Relaxed structures from a DFT study of CH2CCH adsorbed on Ru/Si-terminated CsCl-type RuSi(110)

They can include metastable forms and reference structures, such as a clean host or a free molecule. Learned potentials proposed many of the starting structures, and made any amorphous part.

A slab (C3H3Ru32Si32), relaxed in rev-vdW-DF2 with the first 32 atoms held:
70
Lattice="10.1525 0 0 -3.3842 9.5719 0 0 0 22.5" pbc="T T F"
Ru 0.846 1.196 6
Si 3.384 1.196 6
Ru 5.922 1.196 6
Si 8.46 1.196 6
Si 0 3.59 6
Ru 2.538 3.59 6
Si 5.076 3.59 6
Ru 7.614 3.59 6
Ru -0.846 5.982 6
Si 1.692 5.982 6
Ru 4.23 5.982 6
Si 6.768 5.982 6
Si -1.692 8.375 6
Ru 0.846 8.375 6
Si 3.384 8.375 6
Ru 5.922 8.375 6
Si 0 0 8.072
Ru 2.538 0 8.072
Si 5.076 0 8.072
Ru 7.614 0 8.072
Ru -0.846 2.393 8.072
Si 1.692 2.393 8.072
Ru 4.23 2.393 8.072
Si 6.768 2.393 8.072
Si -1.692 4.786 8.072
Ru 0.846 4.786 8.072
Si 3.384 4.786 8.072
Ru 5.922 4.786 8.072
Ru -2.538 7.179 8.072
Si 0 7.179 8.072
Ru 2.538 7.179 8.072
Si 5.076 7.179 8.072
Ru 0.822 1.212 10.063
Si 3.38 1.206 10.144
Ru 5.925 1.197 10.08
Ru 2.532 3.594 10.084
Ru 7.628 3.602 10.077
Ru 4.229 5.999 10.116
Ru 5.907 8.386 10.081
Si 8.441 1.174 10.169
Si -0.028 3.559 10.169
Si 5.094 3.579 10.178
Ru -0.788 5.976 10.185
Si 1.7 5.968 10.23
Si 6.772 5.973 10.169
Si -1.734 8.389 10.166
Ru 0.869 8.354 10.156
Si 3.386 8.36 10.177
Ru 2.489 0.094 12.078
Ru 9.247 2.342 12.11
Ru 4.231 2.363 12.113
Ru 5.987 4.773 12.126
Ru 7.531 7.177 12.116
Ru 4.169 9.525 12.129
Ru 0.937 4.613 12.245
Si 3.528 4.71 12.167
Si 1.688 9.569 12.207
Si 6.746 9.555 12.248
Si 1.683 2.362 12.299
Si 6.749 2.384 12.25
Si -1.621 4.798 12.275
Ru 2.54 6.966 12.28
Si -0.218 7.378 12.305
Si 5.011 7.136 12.354
C 1.465 5.942 13.838
C 0.872 7.195 13.806
C 1.447 4.717 14.496
H 2.348 4.127 14.666
H 0.913 7.893 14.65
H 0.617 4.519 15.181

A slab (C3H3Ru32Si32), relaxed in rev-vdW-DF2 with the first 32 atoms held:
70
Lattice="10.1525 0 0 -3.3842 9.5719 0 0 0 22.5" pbc="T T F"
Ru 0.846 1.196 6
Si 3.384 1.196 6
Ru 5.922 1.196 6
Si 8.46 1.196 6
Si 0 3.59 6
Ru 2.538 3.59 6
Si 5.076 3.59 6
Ru 7.614 3.59 6
Ru -0.846 5.982 6
Si 1.692 5.982 6
Ru 4.23 5.982 6
Si 6.768 5.982 6
Si -1.692 8.375 6
Ru 0.846 8.375 6
Si 3.384 8.375 6
Ru 5.922 8.375 6
Si 0 0 8.072
Ru 2.538 0 8.072
Si 5.076 0 8.072
Ru 7.614 0 8.072
Ru -0.846 2.393 8.072
Si 1.692 2.393 8.072
Ru 4.23 2.393 8.072
Si 6.768 2.393 8.072
Si -1.692 4.786 8.072
Ru 0.846 4.786 8.072
Si 3.384 4.786 8.072
Ru 5.922 4.786 8.072
Ru -2.538 7.179 8.072
Si 0 7.179 8.072
Ru 2.538 7.179 8.072
Si 5.076 7.179 8.072
Ru 2.551 3.617 10.05
Ru 5.904 1.217 10.071
Ru 7.591 3.614 10.063
Ru -0.84 5.975 10.089
Ru 4.256 6.013 10.084
Ru 0.869 8.36 10.064
Ru 0.868 1.207 10.193
Si 3.381 1.202 10.173
Si 8.421 1.22 10.156
Si 0.003 3.579 10.172
Si 5.066 3.596 10.173
Si 1.701 5.968 10.177
Si 6.766 5.966 10.189
Si -1.673 8.337 10.237
Si 3.37 8.357 10.155
Ru 5.98 8.383 10.15
Ru 4.188 2.414 12.102
Ru 9.183 2.487 12.107
Ru 0.867 4.719 12.13
Ru 5.884 4.793 12.127
Ru 2.554 7.145 12.127
Ru -0.684 9.5 12.131
Ru 4.134 9.55 12.088
Si 9.884 0.143 12.214
Ru -2.439 7.109 12.232
Si 0.066 7.11 12.216
Si 5.106 7.191 12.248
Si 6.698 2.369 12.261
Si -1.706 4.84 12.303
Si 3.355 4.758 12.262
Si 1.701 9.562 12.306
Si 1.621 2.331 12.518
C -2.448 9.391 13.611
C 1.77 0.954 13.842
C -2.522 8.08 14.244
H 2.377 1.048 14.749
H 6.654 7.821 14.671
H -1.692 7.809 14.909

A slab (C3H3Ru32Si32), relaxed in rev-vdW-DF2 with the first 32 atoms held:
70
Lattice="10.1525 0 0 -3.3842 9.5719 0 0 0 22.5" pbc="T T F"
Ru 0.846 1.196 6
Si 3.384 1.196 6
Ru 5.922 1.196 6
Si 8.46 1.196 6
Si 0 3.59 6
Ru 2.538 3.59 6
Si 5.076 3.59 6
Ru 7.614 3.59 6
Ru -0.846 5.982 6
Si 1.692 5.982 6
Ru 4.23 5.982 6
Si 6.768 5.982 6
Si -1.692 8.375 6
Ru 0.846 8.375 6
Si 3.384 8.375 6
Ru 5.922 8.375 6
Si 0 0 8.072
Ru 2.538 0 8.072
Si 5.076 0 8.072
Ru 7.614 0 8.072
Ru -0.846 2.393 8.072
Si 1.692 2.393 8.072
Ru 4.23 2.393 8.072
Si 6.768 2.393 8.072
Si -1.692 4.786 8.072
Ru 0.846 4.786 8.072
Si 3.384 4.786 8.072
Ru 5.922 4.786 8.072
Ru -2.538 7.179 8.072
Si 0 7.179 8.072
Ru 2.538 7.179 8.072
Si 5.076 7.179 8.072
Ru 0.85 1.192 10.072
Ru 5.918 1.192 10.096
Ru 2.537 3.59 10.082
Ru -0.847 5.962 10.086
Ru 4.243 5.97 10.092
Ru 0.838 8.372 10.081
Ru 5.919 8.369 10.065
Si 3.384 1.196 10.164
Si 8.479 1.199 10.195
Si 0.009 3.575 10.207
Si 5.064 3.602 10.215
Ru 7.583 3.587 10.164
Si 1.694 5.987 10.164
Si 6.773 5.984 10.2
Si -1.679 8.385 10.16
Si 3.38 8.371 10.172
Ru 2.551 0.019 12.119
Ru 4.187 2.372 12.121
Ru 0.884 4.823 12.124
Ru -2.526 7.243 12.085
Ru 2.509 7.183 12.113
Ru 4.248 9.529 12.098
Ru -0.822 2.345 12.162
Si 6.63 2.309 12.245
Ru 5.858 4.894 12.213
Si 5.051 7.199 12.235
Si 0.017 0.019 12.254
Si 1.643 2.397 12.274
Si 3.406 4.793 12.284
Si -1.554 4.916 12.35
Si 0 7.221 12.301
Si 1.681 9.542 12.282
C 7.793 2.792 13.651
C 7.48 4.241 13.716
C 6.456 4.85 14.445
H 7.856 2.24 14.597
H 6.51 5.909 14.702
H 5.825 4.229 15.091

A slab (C3H3Ru32Si32), relaxed in rev-vdW-DF2 with the first 32 atoms held:
70
Lattice="10.1525 0 0 -3.3842 9.5719 0 0 0 22.5" pbc="T T F"
Ru 0.846 1.196 6
Si 3.384 1.196 6
Ru 5.922 1.196 6
Si 8.46 1.196 6
Si 0 3.59 6
Ru 2.538 3.59 6
Si 5.076 3.59 6
Ru 7.614 3.59 6
Ru -0.846 5.982 6
Si 1.692 5.982 6
Ru 4.23 5.982 6
Si 6.768 5.982 6
Si -1.692 8.375 6
Ru 0.846 8.375 6
Si 3.384 8.375 6
Ru 5.922 8.375 6
Si 0 0 8.072
Ru 2.538 0 8.072
Si 5.076 0 8.072
Ru 7.614 0 8.072
Ru -0.846 2.393 8.072
Si 1.692 2.393 8.072
Ru 4.23 2.393 8.072
Si 6.768 2.393 8.072
Si -1.692 4.786 8.072
Ru 0.846 4.786 8.072
Si 3.384 4.786 8.072
Ru 5.922 4.786 8.072
Ru -2.538 7.179 8.072
Si 0 7.179 8.072
Ru 2.538 7.179 8.072
Si 5.076 7.179 8.072
Ru 0.844 1.197 10.101
Ru 5.923 1.197 10.077
Ru 2.481 3.626 10.133
Ru 7.607 3.587 10.076
Ru -0.812 5.962 10.133
Ru 4.228 5.975 10.102
Ru 5.953 8.349 10.11
Ru 0.845 8.382 10.076
Si 3.39 1.202 10.175
Si 8.456 1.191 10.171
Si -0.012 3.57 10.195
Si 5.076 3.587 10.176
Si 1.705 6.001 10.197
Si 6.759 5.985 10.201
Si -1.692 8.388 10.194
Si 3.389 8.383 10.168
Ru 2.565 0.028 12.126
Ru 4.23 2.401 12.11
Ru 9.273 2.373 12.13
Ru 5.919 4.757 12.133
Ru 2.552 7.222 12.124
Ru 4.241 9.565 12.111
Si 8.407 4.726 12.153
Ru -2.482 7.169 12.193
Si 0.041 7.262 12.222
Si 5.11 0.047 12.322
Si 6.733 2.337 12.328
Si 1.69 2.409 12.273
Ru 0.83 4.811 12.272
Si 3.382 4.785 12.261
Si 5.111 7.18 12.287
Si 6.774 9.551 12.277
C -0.253 5.711 13.876
C -1.33 6.544 13.901
C 0.774 4.972 14.482
H 1.654 5.492 14.872
H -1.657 6.946 14.871
H 0.52 4.032 14.982

A slab (C3H3Ru32Si32), relaxed in rev-vdW-DF2 with the first 32 atoms held:
70
Lattice="10.1525 0 0 -3.3842 9.5719 0 0 0 22.5" pbc="T T F"
Ru 0.846 1.196 6
Si 3.384 1.196 6
Ru 5.922 1.196 6
Si 8.46 1.196 6
Si 0 3.59 6
Ru 2.538 3.59 6
Si 5.076 3.59 6
Ru 7.614 3.59 6
Ru -0.846 5.982 6
Si 1.692 5.982 6
Ru 4.23 5.982 6
Si 6.768 5.982 6
Si -1.692 8.375 6
Ru 0.846 8.375 6
Si 3.384 8.375 6
Ru 5.922 8.375 6
Si 0 0 8.072
Ru 2.538 0 8.072
Si 5.076 0 8.072
Ru 7.614 0 8.072
Ru -0.846 2.393 8.072
Si 1.692 2.393 8.072
Ru 4.23 2.393 8.072
Si 6.768 2.393 8.072
Si -1.692 4.786 8.072
Ru 0.846 4.786 8.072
Si 3.384 4.786 8.072
Ru 5.922 4.786 8.072
Ru -2.538 7.179 8.072
Si 0 7.179 8.072
Ru 2.538 7.179 8.072
Si 5.076 7.179 8.072
Ru 0.844 1.212 10.067
Ru 5.912 1.191 10.119
Si 8.48 1.211 10.148
Ru 2.523 3.586 10.067
Si 5.057 3.576 10.149
Ru 7.619 3.59 10.09
Ru -0.844 5.978 10.089
Si 1.685 5.96 10.148
Ru 4.213 5.953 10.08
Si -1.685 8.398 10.148
Ru 0.848 8.387 10.119
Ru 5.944 8.402 10.081
Si 3.352 1.219 10.175
Si 0.013 3.58 10.18
Si 6.74 6.003 10.245
Si 3.428 8.345 10.211
Ru 2.465 0.011 12.116
Ru 9.318 2.348 12.117
Ru 4.195 2.458 12.115
Ru 0.893 4.79 12.117
Ru 7.565 0.006 12.186
Si 4.917 0.112 12.241
Si 1.685 2.397 12.22
Si -1.608 4.727 12.18
Ru 5.993 4.706 12.173
Ru -2.438 7.139 12.172
Ru 2.517 7.224 12.186
Si 6.764 2.356 12.293
Si 3.53 4.971 12.309
Si 0.033 7.195 12.294
Si 6.642 9.373 12.309
Si 5.96 6.557 13.554
C 3.804 8.078 13.582
C 2.653 8.894 13.669
C 4.665 7.47 14.623
H 2.237 9.19 14.643
H 4.117 6.75 15.253
H 5.157 8.228 15.255
